Relaxed structures from a DFT study of an O vacancy in amorphous In-Ga-Zn oxide (In:Ga:Zn = 2:3:1)

They can include metastable forms and reference structures, such as a clean host or a free molecule. Learned potentials proposed many of the starting structures, and made any amorphous part.

A periodic cell (Ga36In24O101Zn12, charge +2), relaxed in HSE06:
173
Lattice="12.9229 0 0 0 12.9229 0 0 0 12.9229" pbc="T T T"
Zn 12.575 3.542 0.106
Ga 2.911 3.982 0.171
O 3.647 2.267 0.376
O 1.801 7.73 0.395
Zn 9.943 1.239 0.545
Zn 5.989 4.595 0.537
Zn 1.143 11.341 0.619
Ga 9.397 4.358 0.721
O 7.963 5.538 0.673
Ga 7.181 12.381 0.742
O 8.693 2.648 0.812
O 1.263 4.386 0.806
O 6.007 10.969 0.885
O 6.362 1.114 0.999
O 4.596 8.435 1.011
Ga 12.055 8.78 0.999
Ga 2.909 9.036 1.119
O 3.911 12.474 1.065
O 11.666 2.047 1.249
O 1.264 0.237 1.402
O 4.077 4.79 1.366
O 10.342 9.338 1.378
Zn 10.16 11.191 1.476
O 8.857 12.667 1.525
Ga 2.931 0.965 1.569
In 1.079 6.228 1.67
Zn 4.45 6.669 1.687
In 6.529 9.005 1.684
O 12.174 7.15 1.839
O 0.05 10.181 1.823
Ga 7.356 2.305 2
Ga 12.658 0.764 2.167
O 6.349 3.777 2.287
O 2.889 10.259 2.506
O 11.287 12.488 2.498
O 9.748 4.475 2.552
O 6.288 7.045 2.625
In 4.676 11.336 2.647
Zn 7.737 5.721 2.734
O 8.139 9.916 2.71
Zn 11.151 3.115 2.804
O 12.535 4.571 2.883
O 2.659 6.873 2.857
In 4.371 3.541 3.057
Ga 9.559 8.891 3.118
O 3.482 1.611 3.224
In 11.067 6.06 3.264
O 9.246 7.07 3.337
In 9.561 0.269 3.516
O 6.223 12.368 3.464
O 0.369 1.848 3.555
O 5.612 9.646 3.618
O 7.957 1.794 3.704
Ga 12.572 10.347 3.656
Ga 0.771 3.636 3.914
O 2.499 4.139 3.932
Zn 2.55 9.386 4.136
O 10.889 9.711 4.144
O 4.754 5.537 4.333
Zn 7.194 10.726 4.257
O 10.602 1.928 4.365
Ga 2.954 5.972 4.424
In 5.5 7.738 4.449
O 0.703 9.068 4.473
O 12.914 11.921 4.637
O 7.515 4.901 4.679
O 8.722 11.945 4.788
In 6.374 0.818 4.937
O 5.364 2.754 4.902
In 8.931 3.224 4.962
O 11.966 6.469 5.054
O 3.629 8.14 5.205
In 12.458 1.131 5.317
O 10.062 4.893 5.306
In 3.314 1.587 5.373
Ga 5.862 4.484 5.405
O 8.809 8.533 5.513
O 0.035 3.591 5.647
In 8.662 6.489 5.579
O 2.731 10.672 5.759
O 4.667 0.113 5.914
O 1.929 6.062 5.87
In 0.504 7.596 5.945
Ga 1.258 11.671 5.983
O 1.512 0.652 6.082
Ga 11.71 4.989 6.196
O 6.577 7.401 6.205
In 10.522 9.46 6.235
O 7.074 10.57 6.391
Ga 8.4 11.857 6.591
O 7.488 0.538 6.725
O 3.142 3.038 6.819
Ga 3.358 9.16 6.767
O 8.293 3.026 6.966
In 1.541 4.375 7.03
Ga 7.533 8.917 7.019
O 5.498 4.968 7.088
O 12.095 8.597 7.143
O 11.705 0.974 7.238
O 10.023 11.26 7.215
O 0.178 11.188 7.424
O 12.811 5.802 7.527
Ga 4.567 12.072 7.486
O 10.957 3.894 7.606
O 1.78 8.474 7.56
O 8.714 5.996 7.669
O 4.476 10.249 7.799
Ga 5.726 6.62 7.855
O 4.133 7.609 7.943
Ga 9.2 4.262 7.992
O 9.143 8.952 8.033
Zn 1.727 1.167 8.085
Ga 7.381 1.77 8.086
Ga 11.893 2.505 8.307
Ga 11.936 12.34 8.28
O 3.109 12.843 8.307
O 0.774 2.826 8.395
In 4.352 3.752 8.449
Ga 0.262 9.519 8.388
O 2.558 5.16 8.745
O 6.698 8.053 8.702
Ga 2.484 7.069 8.789
O 5.622 12.89 8.843
O 6.21 2.879 8.907
Ga 9.688 10.514 9.092
Ga 12.432 6.171 9.302
In 8.878 7.331 9.336
O 0.424 0.099 9.429
In 4.922 9.05 9.443
O 11.602 9.879 9.41
O 7.879 11.053 9.485
O 10.543 12.223 9.46
O 5.331 5.475 9.592
O 8.125 1.027 9.655
O 3.348 2.392 9.745
Ga 4.034 0.635 9.835
O 9.006 3.888 9.769
O 0.875 7.329 9.778
O 1.458 9.992 9.818
O 11.146 2.075 9.924
O 10.908 7.011 9.918
O 12.571 4.624 10.233
Ga 6.923 12.556 10.18
Ga 9.819 0.769 10.252
In 1.582 3.68 10.255
In 7.013 4.252 10.311
Ga 1.428 11.713 10.412
O 3.476 7.662 10.469
Zn 10.752 4.009 10.686
Ga 11.201 8.679 10.733
O 9.402 9.165 10.689
O 7.906 6.181 10.755
O 3.038 12.399 10.922
Ga 4.31 6.068 11.047
O 5.529 10.236 10.965
O 5.377 0.447 11.309
In 12.541 0.843 11.335
In 1.535 8.564 11.4
In 7.625 10.033 11.396
O 3.033 4.79 11.47
O 0.734 2.489 11.77
O 10.544 0.485 11.902
O 0.327 11.922 11.891
O 7.703 12.065 11.91
O 6.111 3.374 11.976
O 12.377 8.708 12.109
In 4.323 11.403 12.232
Ga 7.328 6.795 12.345
O 5.537 6.238 12.411
Ga 5.338 1.811 12.507
O 10.835 4.325 12.577
O 2.553 10.178 12.594
O 7.504 8.52 12.804

A periodic cell (Ga36In24O101Zn12, charge +2), relaxed in r2SCAN:
173
Lattice="12.9229 0 0 0 12.9229 0 0 0 12.9229" pbc="T T T"
Zn 12.536 3.49 0.102
O 7.461 8.425 0.148
Ga 2.851 3.982 0.296
O 1.762 7.67 0.46
O 3.594 2.271 0.647
Zn 5.911 4.603 0.637
O 8.681 2.65 0.657
Ga 9.403 4.35 0.76
O 1.175 4.456 0.764
O 7.947 5.518 0.808
Zn 1.231 11.336 0.753
Zn 10.513 11.597 0.998
O 4.543 8.423 1.14
Ga 11.946 8.885 1.061
Ga 7.171 12.219 1.089
Ga 2.844 8.985 1.185
O 5.861 10.953 1.206
O 3.803 12.438 1.162
O 6.319 1.001 1.269
O 11.722 2.138 1.282
O 10.282 9.666 1.348
O 4.01 4.813 1.479
O 1.23 0.213 1.553
O 8.824 12.744 1.668
Ga 2.873 0.928 1.798
In 0.941 6.24 1.78
Zn 4.375 6.667 1.793
Ga 7.417 2.341 1.916
O 12.043 7.252 1.902
In 6.452 8.998 1.89
O 0.018 10.234 1.873
Ga 12.611 0.842 2.219
O 6.281 3.7 2.318
O 9.699 4.469 2.639
O 2.718 10.203 2.575
O 11.396 12.429 2.658
Zn 11.171 3.143 2.783
Zn 7.736 5.885 2.772
O 6.194 7.053 2.771
In 4.466 11.279 2.842
O 12.503 4.684 2.933
O 7.97 10.115 2.923
O 2.551 6.941 2.959
Ga 9.511 9.182 3.021
In 4.327 3.488 3.163
In 10.977 6.17 3.357
O 9.207 7.314 3.391
O 3.487 1.521 3.458
In 9.657 0.227 3.563
O 0.396 1.879 3.632
O 8.065 1.894 3.601
Ga 12.453 10.568 3.686
O 5.525 9.633 3.837
Ga 0.729 3.67 3.935
O 2.446 4.19 3.89
Zn 2.381 9.316 4.214
O 10.749 9.942 4.198
O 5.523 12.266 4.276
O 10.623 1.991 4.403
O 4.7 5.518 4.462
Ga 2.892 5.962 4.478
Zn 7.019 10.773 4.547
In 5.388 7.705 4.615
O 0.516 9.222 4.59
In 6.583 0.968 4.735
O 7.483 5.062 4.651
In 8.984 3.42 4.776
O 12.867 12.037 4.803
O 5.41 2.742 4.977
O 8.365 12.394 4.983
O 12.032 6.505 5.079
O 3.509 8.156 5.33
O 10.015 5.099 5.36
In 12.497 1.279 5.473
Ga 5.907 4.489 5.472
In 3.48 1.369 5.624
O 0.014 3.626 5.682
In 8.545 6.678 5.651
O 8.611 8.766 5.687
O 2.704 10.672 5.782
O 1.921 6.078 5.961
In 0.499 7.661 6.026
Ga 1.245 11.68 6.066
Ga 11.694 5.037 6.227
O 1.535 0.648 6.297
In 10.469 9.536 6.271
O 6.507 7.5 6.375
O 6.638 0.495 6.747
O 8.073 3.156 6.728
O 3.226 3.087 6.796
Ga 3.326 9.232 6.876
O 6.964 10.836 6.85
Ga 8.375 12.238 6.873
In 1.569 4.352 7.054
O 5.598 4.943 7.184
O 12.009 8.614 7.227
O 3.98 0.21 7.308
Ga 7.485 9.046 7.279
O 9.95 11.314 7.254
O 11.784 1.149 7.426
O 0.185 11.181 7.542
Ga 5.375 11.916 7.547
O 10.885 3.864 7.56
O 12.809 5.798 7.552
O 8.626 6.01 7.707
O 1.74 8.484 7.669
Ga 7.264 1.85 7.848
Ga 9.109 4.244 7.878
O 4.504 10.245 7.941
Ga 5.725 6.611 7.973
O 8.731 0.748 8.124
O 4.109 7.576 8.057
Zn 2.076 1.161 8.218
O 9.119 8.995 8.231
O 0.899 2.808 8.43
Ga 12.216 12.552 8.378
In 4.381 3.705 8.474
Ga 0.165 9.516 8.49
Ga 11.979 2.744 8.554
O 2.573 5.09 8.83
Ga 2.46 7.019 8.864
O 6.676 8.041 8.888
O 6.191 2.688 9.036
Ga 9.857 10.628 9.085
O 5.915 12.663 9.223
Ga 12.391 6.078 9.314
In 8.814 7.243 9.447
O 0.767 0.135 9.466
O 3.37 2.065 9.584
O 8.94 3.734 9.643
In 4.847 9.023 9.614
O 11.494 9.773 9.588
O 10.846 12.298 9.589
Ga 9.73 0.853 9.673
O 5.338 5.359 9.681
O 8.222 11.123 9.848
O 0.856 7.158 9.892
O 1.375 9.915 9.906
Ga 4.392 0.562 9.957
O 12.394 4.372 10.009
O 10.881 6.851 9.964
O 11.137 2.013 10.09
In 1.564 3.616 10.308
In 7.011 4.074 10.451
Ga 1.58 11.653 10.46
O 3.358 12.049 10.538
O 3.431 7.573 10.58
Ga 7.213 12.581 10.61
Zn 10.558 4.001 10.739
O 8.39 1.082 10.899
O 7.92 5.974 10.902
Ga 11.093 8.497 10.858
O 9.278 8.639 11.038
Ga 4.297 5.976 11.114
O 5.619 10.068 11.173
In 12.444 0.709 11.46
O 3.088 4.594 11.507
In 1.468 8.496 11.481
O 5.371 0.399 11.602
In 7.72 9.863 11.569
O 0.696 2.418 11.777
O 0.605 11.96 11.957
O 6.016 3.285 12.134
O 12.319 8.663 12.188
In 4.384 11.333 12.339
O 7.657 11.815 12.295
Ga 7.326 6.748 12.437
O 5.51 6.207 12.483
O 10.824 12.876 12.519
O 10.822 4.413 12.579
O 2.584 10.139 12.636
Zn 9.301 1.026 12.73
Ga 5.272 1.748 12.81

A periodic cell (Ga36In24O101Zn12, charge +2), relaxed in HSE06:
173
Lattice="12.9229 0 0 0 12.9229 0 0 0 12.9229" pbc="T T T"
Zn 12.518 3.451 0.148
O 7.49 8.404 0.055
Ga 2.864 3.93 0.259
O 3.607 2.215 0.505
O 1.752 7.672 0.484
Zn 5.934 4.564 0.627
O 1.195 4.435 0.729
O 8.681 2.574 0.803
Ga 9.353 4.279 0.798
O 7.927 5.496 0.782
Zn 1.239 11.345 0.79
Ga 12.046 8.87 1.104
O 5.846 10.806 1.081
Zn 10.516 11.619 1.055
O 6.328 1.062 1.157
O 4.536 8.34 1.199
Ga 2.857 8.957 1.223
O 3.886 12.405 1.16
Ga 7.056 12.213 1.338
O 11.832 2.112 1.391
O 10.395 9.652 1.361
O 4.011 4.751 1.459
O 1.309 0.197 1.638
Ga 2.966 0.913 1.74
O 8.808 12.693 1.736
In 0.959 6.191 1.763
In 6.477 8.916 1.82
Zn 4.351 6.599 1.883
O 12.086 7.216 1.919
O 0.102 10.21 1.943
Ga 7.382 2.29 2.037
Ga 12.687 0.808 2.316
O 6.29 3.712 2.342
O 2.828 10.179 2.616
O 9.685 4.458 2.662
O 11.432 12.42 2.73
Zn 11.129 3.114 2.81
Zn 7.759 5.861 2.779
O 6.22 7.054 2.797
O 8.045 9.94 2.753
In 4.595 11.206 2.809
O 12.521 4.625 2.951
O 2.537 6.86 2.964
Ga 9.609 9.1 2.992
In 4.337 3.534 3.181
O 6.289 12.325 3.315
O 3.58 1.527 3.395
In 11.011 6.114 3.355
O 9.261 7.259 3.4
In 9.615 0.231 3.591
Ga 12.443 10.58 3.722
O 0.483 1.823 3.764
O 7.946 1.82 3.751
O 5.651 9.725 3.937
Ga 0.723 3.648 4.001
O 2.45 4.154 3.977
Zn 2.367 9.361 4.25
O 10.785 9.865 4.226
O 10.601 1.967 4.424
O 4.69 5.557 4.439
Zn 7.331 10.76 4.367
Ga 2.881 5.967 4.53
In 5.418 7.771 4.605
O 0.516 9.224 4.613
In 6.226 0.87 4.743
O 7.484 5.081 4.674
In 8.92 3.375 4.824
O 12.883 12.04 4.877
O 5.349 2.806 4.99
O 8.72 12.04 5.035
O 12.03 6.452 5.085
O 3.528 8.148 5.303
O 10.004 5.045 5.378
In 12.452 1.205 5.49
In 3.298 1.493 5.543
Ga 5.893 4.534 5.463
In 8.593 6.671 5.645
O 12.917 3.607 5.74
O 8.652 8.75 5.695
O 2.656 10.633 5.84
O 4.625 12.848 5.922
O 1.877 6.098 5.989
In 0.439 7.668 6.024
Ga 1.232 11.655 6.154
Ga 11.667 5.018 6.253
In 10.453 9.611 6.325
O 6.514 7.513 6.356
O 1.607 0.599 6.472
O 6.999 0.554 6.606
O 3.132 3.109 6.809
O 8.094 3.263 6.778
Ga 3.319 9.195 6.872
O 7.06 10.863 6.871
Ga 8.52 12.278 6.881
In 1.498 4.398 7.11
O 5.52 4.986 7.161
O 11.981 8.617 7.238
Ga 7.476 9.056 7.229
Ga 5.477 11.854 7.321
O 11.776 1.035 7.423
O 10.096 11.365 7.434
O 10.87 3.857 7.605
O 12.735 5.816 7.599
O 0.17 11.155 7.59
O 8.7 6.099 7.717
O 1.724 8.471 7.666
Ga 7.352 1.889 7.818
Ga 9.118 4.327 7.917
Ga 5.7 6.642 7.942
O 4.502 10.283 7.872
O 4.094 7.619 8.054
O 8.827 0.82 8.173
O 9.079 9.073 8.223
Zn 1.745 1.236 8.381
In 4.351 3.691 8.448
Ga 11.972 12.369 8.4
Ga 11.852 2.599 8.488
O 0.739 2.918 8.532
Ga 0.178 9.486 8.507
O 2.53 5.116 8.848
O 6.655 8.062 8.849
O 6.204 2.733 8.948
Ga 2.442 7.047 8.873
O 5.754 12.714 8.985
O 3.357 1.909 9.349
Ga 12.317 6.2 9.345
Ga 9.745 10.579 9.282
In 8.805 7.366 9.45
O 0.564 0.071 9.514
In 4.867 9.073 9.562
O 11.548 9.849 9.584
O 8.929 3.817 9.673
O 5.298 5.351 9.655
Ga 9.657 0.861 9.795
O 10.739 12.29 9.775
Ga 4.314 0.474 9.916
O 0.838 7.228 9.889
O 1.39 9.915 9.932
O 8.058 11.232 9.88
O 10.831 7.017 10.013
O 11.082 2.044 10.094
O 12.353 4.614 10.23
In 1.359 3.826 10.389
In 6.989 4.125 10.381
Ga 1.483 11.648 10.503
O 3.437 7.581 10.565
O 3.27 12.045 10.6
Ga 7.087 12.65 10.642
Zn 10.557 4.005 10.779
O 7.89 6.076 10.831
O 8.267 1.148 10.925
Ga 11.134 8.637 10.9
O 9.341 9.068 10.882
Ga 4.279 5.972 11.096
O 5.588 10.109 11.135
O 5.387 0.406 11.47
In 12.363 0.694 11.479
O 3.055 4.59 11.48
In 1.497 8.501 11.5
O 0.619 2.418 11.735
In 7.668 10.011 11.676
O 0.565 11.979 12.024
O 6.021 3.324 12.054
O 12.364 8.695 12.218
In 4.355 11.287 12.349
Ga 7.288 6.718 12.405
O 7.595 11.946 12.414
O 5.494 6.173 12.463
O 10.759 0 12.573
O 10.779 4.341 12.643
Ga 5.331 1.764 12.702
O 2.582 10.116 12.687
Zn 9.086 0.879 12.784

A periodic cell (Ga36In24O101Zn12), relaxed in r2SCAN:
173
Lattice="12.9229 0 0 0 12.9229 0 0 0 12.9229" pbc="T T T"
Zn 12.559 3.502 0.083
O 7.431 8.434 0.091
O 3.559 2.386 0.187
Ga 2.839 4.114 0.274
Zn 6.196 4.521 0.458
O 1.124 4.659 0.504
O 8.626 2.717 0.636
O 1.748 7.792 0.575
Zn 1.223 11.345 0.726
Ga 9.5 4.322 0.795
O 8.042 5.541 0.827
Zn 10.445 11.608 0.867
O 6.332 1.152 0.979
Ga 12.165 8.833 0.999
O 10.473 9.654 1.126
O 5.708 11.006 1.08
O 11.672 2.163 1.246
O 4.549 8.427 1.193
Ga 2.906 9.106 1.157
Ga 7.059 12.324 1.214
O 3.782 12.71 1.154
O 1.137 0.271 1.339
Ga 2.705 1.215 1.437
Zn 4.771 6.625 1.543
O 3.64 5.12 1.632
O 8.846 12.808 1.565
In 6.414 9.16 1.801
Ga 7.317 2.406 1.873
In 1.087 6.229 1.873
O 12.146 7.226 1.886
O 0.141 10.182 1.934
Ga 12.533 0.797 2.119
O 6.09 3.75 2.16
O 2.541 2.621 2.625
O 9.86 4.44 2.636
O 2.87 10.3 2.583
O 11.35 12.348 2.585
Ga 9.687 9.107 2.739
O 8.13 10.019 2.682
Zn 7.892 6.119 2.768
O 6.323 7.24 2.755
Zn 11.375 3.118 2.893
O 12.767 4.59 2.909
In 4.471 11.624 2.893
O 6.49 12.467 3.117
In 4.182 3.798 3.232
O 9.41 7.315 3.167
In 11.135 6.105 3.334
In 9.572 0.341 3.466
O 2.055 7.209 3.478
O 0.197 1.801 3.593
O 7.943 1.976 3.567
Ga 12.318 10.723 3.618
Ga 1.093 3.457 3.728
O 5.672 9.945 3.89
Zn 2.333 9.211 4.025
O 10.782 9.768 4.106
O 4.18 0.413 4.191
Zn 7.322 10.985 4.163
O 10.542 1.99 4.401
In 6.176 1.105 4.472
O 2.496 4.437 4.477
O 4.767 5.885 4.473
In 5.552 7.98 4.615
In 8.97 3.487 4.678
O 7.608 5.279 4.651
O 5.453 3.086 4.768
Ga 2.971 6.281 4.778
O 0.622 9.661 4.848
O 12.692 12.122 4.808
O 12.316 6.39 4.987
O 8.557 12.272 4.982
O 10.167 5.082 5.289
O 3.616 8.335 5.328
Ga 5.982 4.739 5.386
In 12.461 1.282 5.5
O 0.123 3.495 5.582
In 8.8 6.803 5.773
In 0.519 7.768 5.923
O 2.84 11.02 5.852
In 3.385 0.771 6.011
Ga 1.052 11.427 5.951
Ga 11.839 4.918 6.138
In 10.334 9.133 6.203
O 2.152 6.251 6.426
O 6.669 7.77 6.401
O 1.378 0.478 6.455
O 6.215 0.574 6.496
O 8.09 3.109 6.623
O 3.315 2.741 6.794
In 1.721 4.134 6.837
Ga 3.335 9.494 6.793
Ga 8.622 12.07 6.796
O 7.093 10.912 6.982
O 5.536 5.048 7.113
O 12.014 8.482 7.243
O 10.082 11.034 7.175
O 11.704 1.104 7.437
O 10.917 3.793 7.476
O 12.88 5.649 7.493
O 1.771 8.668 7.495
Ga 7.174 1.741 7.596
Ga 7.188 9.146 7.617
O 0.144 11.093 7.556
Ga 5.516 11.88 7.627
O 8.573 5.894 7.741
Ga 9.144 4.141 7.795
O 4.749 10.114 7.873
O 3.875 12.868 7.879
O 8.644 0.634 7.951
Ga 5.683 6.585 8.106
O 4.075 7.526 8.219
O 8.97 8.905 8.154
Ga 2.36 6.809 8.284
Ga 12.182 12.488 8.33
Zn 1.919 1.087 8.367
O 0.892 2.763 8.387
In 4.401 3.611 8.393
Ga 11.987 2.726 8.545
Ga 0.162 9.448 8.476
O 2.648 4.887 8.697
O 6.25 2.703 8.835
Ga 9.863 10.536 9.046
O 6.586 8.012 9.052
Ga 12.455 6.001 9.227
O 6.069 12.73 9.173
In 8.867 7.158 9.425
O 0.663 0.033 9.527
O 10.743 12.244 9.463
Ga 9.673 0.826 9.556
O 3.35 2.068 9.631
O 9.011 3.663 9.572
O 11.476 9.702 9.577
O 5.396 5.362 9.673
O 1.029 7.053 9.652
In 4.692 9.009 9.732
Ga 4.324 0.443 9.76
O 10.958 6.819 9.892
O 1.382 9.799 9.912
O 8.247 11.058 9.852
O 11.105 1.952 10.037
O 12.411 4.316 9.973
In 1.652 3.568 10.266
In 7.086 4.045 10.272
Ga 1.523 11.532 10.511
O 3.282 12.019 10.556
Zn 10.592 3.928 10.718
Ga 7.186 12.561 10.663
O 8.377 1.067 10.819
O 7.98 5.919 10.894
O 3.59 7.664 10.932
Ga 11.117 8.432 10.863
O 9.289 8.568 11.013
Ga 4.357 5.995 11.107
O 5.63 10.205 11.088
In 12.436 0.689 11.44
In 1.582 8.294 11.417
O 5.346 0.381 11.453
O 3.111 4.691 11.464
In 7.722 9.879 11.551
O 0.683 2.396 11.729
O 6.07 3.323 11.909
O 0.449 11.824 11.938
O 12.435 8.506 12.108
In 4.379 11.452 12.341
O 10.771 0.004 12.44
Ga 7.443 6.747 12.414
O 7.639 11.824 12.358
O 10.839 4.417 12.53
O 5.592 6.168 12.544
Ga 5.243 1.818 12.551
O 2.614 10.225 12.626
Zn 9.213 1.049 12.697

A periodic cell (Ga36In24O101Zn12), relaxed in HSE06:
173
Lattice="12.9229 0 0 0 12.9229 0 0 0 12.9229" pbc="T T T"
Zn 12.562 3.519 0.088
O 7.405 8.427 0.072
O 3.559 2.385 0.192
Ga 2.837 4.109 0.292
Zn 6.213 4.503 0.453
O 1.132 4.661 0.546
O 1.748 7.801 0.559
O 8.635 2.717 0.662
Zn 1.24 11.363 0.742
Ga 9.501 4.325 0.804
O 8.043 5.543 0.815
Zn 10.457 11.635 0.877
O 6.348 1.151 0.964
Ga 12.158 8.843 0.998
Ga 2.911 9.112 1.141
O 10.475 9.671 1.13
O 5.708 11.01 1.072
O 4.544 8.424 1.192
Ga 7.056 12.327 1.211
O 3.788 12.713 1.157
O 11.704 2.186 1.272
O 1.147 0.282 1.375
Ga 2.716 1.217 1.449
Zn 4.778 6.625 1.547
O 3.67 5.102 1.631
O 8.841 12.81 1.576
In 6.404 9.16 1.78
Ga 7.321 2.391 1.886
In 1.079 6.252 1.87
O 12.15 7.24 1.893
O 0.131 10.195 1.932
Ga 12.544 0.816 2.145
O 6.085 3.723 2.15
O 2.561 2.622 2.637
O 9.876 4.465 2.632
O 2.872 10.295 2.573
O 11.348 12.378 2.594
O 6.321 7.25 2.748
Ga 9.686 9.118 2.738
O 8.116 9.997 2.668
Zn 7.901 6.145 2.767
Zn 11.385 3.144 2.908
O 12.78 4.61 2.937
In 4.472 11.626 2.881
O 6.478 12.495 3.112
In 4.193 3.798 3.236
O 9.426 7.325 3.157
In 11.142 6.122 3.344
In 9.566 0.351 3.472
O 2.079 7.201 3.458
O 0.216 1.815 3.618
O 7.938 1.982 3.586
Ga 12.312 10.731 3.612
Ga 1.109 3.47 3.731
O 5.651 9.966 3.851
Zn 2.322 9.203 4.009
O 10.783 9.781 4.096
Zn 7.314 10.995 4.123
O 4.188 0.395 4.216
O 10.541 1.993 4.39
In 6.162 1.118 4.485
O 2.516 4.439 4.48
O 4.773 5.914 4.493
In 5.54 8.014 4.587
In 8.977 3.493 4.683
O 7.622 5.28 4.655
O 5.463 3.112 4.769
Ga 2.971 6.284 4.777
O 12.697 12.126 4.8
O 0.62 9.656 4.853
O 12.31 6.414 4.996
O 8.569 12.252 4.967
O 10.183 5.075 5.28
O 3.614 8.354 5.329
Ga 5.987 4.771 5.387
In 12.468 1.284 5.5
O 0.135 3.51 5.595
In 8.814 6.81 5.773
In 0.508 7.777 5.944
O 2.815 11.037 5.867
In 3.355 0.715 6.012
Ga 1.025 11.411 5.951
Ga 11.85 4.931 6.139
O 6.796 7.851 6.232
In 10.337 9.122 6.186
O 2.139 6.251 6.417
O 1.362 0.47 6.471
O 6.272 0.567 6.489
O 8.127 3.111 6.627
O 3.295 2.702 6.788
In 1.731 4.125 6.833
Ga 3.311 9.507 6.79
Ga 8.596 12.064 6.783
O 7.079 10.9 7.002
O 5.545 5.043 7.127
O 12.012 8.505 7.246
O 10.039 11.005 7.161
O 11.717 1.113 7.427
O 10.929 3.812 7.485
O 12.878 5.673 7.498
O 1.762 8.67 7.504
Ga 7.202 1.749 7.58
Ga 7.207 9.105 7.559
O 0.126 11.098 7.559
Ga 5.527 11.857 7.646
O 8.607 5.904 7.732
Ga 9.158 4.154 7.798
O 8.649 0.624 7.949
O 4.713 10.103 7.883
O 3.914 12.864 7.863
Ga 5.606 6.504 8.214
O 4.046 7.494 8.244
O 8.952 8.893 8.186
Ga 2.334 6.793 8.276
Ga 12.191 12.506 8.333
Zn 1.911 1.102 8.37
O 0.888 2.775 8.395
In 4.39 3.554 8.371
Ga 11.986 2.729 8.538
Ga 0.139 9.464 8.485
O 2.657 4.861 8.678
O 6.258 2.709 8.809
O 6.551 7.969 8.967
Ga 9.852 10.526 9.027
Ga 12.448 6.002 9.231
O 6.066 12.705 9.194
In 8.874 7.148 9.422
O 10.745 12.234 9.435
O 0.665 0.03 9.534
Ga 9.679 0.806 9.551
O 3.355 2.045 9.622
O 9.001 3.684 9.574
O 11.451 9.693 9.583
O 5.356 5.314 9.715
O 1.038 7.026 9.666
In 4.698 8.995 9.717
Ga 4.325 0.421 9.759
O 10.956 6.819 9.899
O 1.342 9.798 9.932
O 8.269 11.058 9.879
O 11.103 1.945 10.018
O 12.412 4.321 9.971
In 1.642 3.579 10.26
In 7.078 4.025 10.271
Ga 1.524 11.529 10.524
O 3.286 11.995 10.544
Zn 10.596 3.922 10.714
Ga 7.202 12.548 10.664
O 8.39 1.051 10.815
O 7.928 5.929 10.864
O 3.592 7.668 10.937
Ga 11.099 8.429 10.872
O 9.272 8.539 11.031
Ga 4.328 5.989 11.139
O 5.633 10.172 11.08
In 12.447 0.704 11.443
In 1.571 8.282 11.409
O 5.33 0.373 11.458
O 3.075 4.691 11.478
In 7.724 9.873 11.55
O 0.672 2.414 11.714
O 6.084 3.302 11.906
O 0.474 11.863 11.953
O 12.424 8.503 12.111
In 4.391 11.442 12.329
O 10.788 0.033 12.444
Ga 7.429 6.74 12.404
O 7.631 11.811 12.358
O 10.827 4.406 12.528
Ga 5.239 1.808 12.554
O 5.585 6.148 12.551
O 2.625 10.244 12.628
Zn 9.211 1.054 12.698
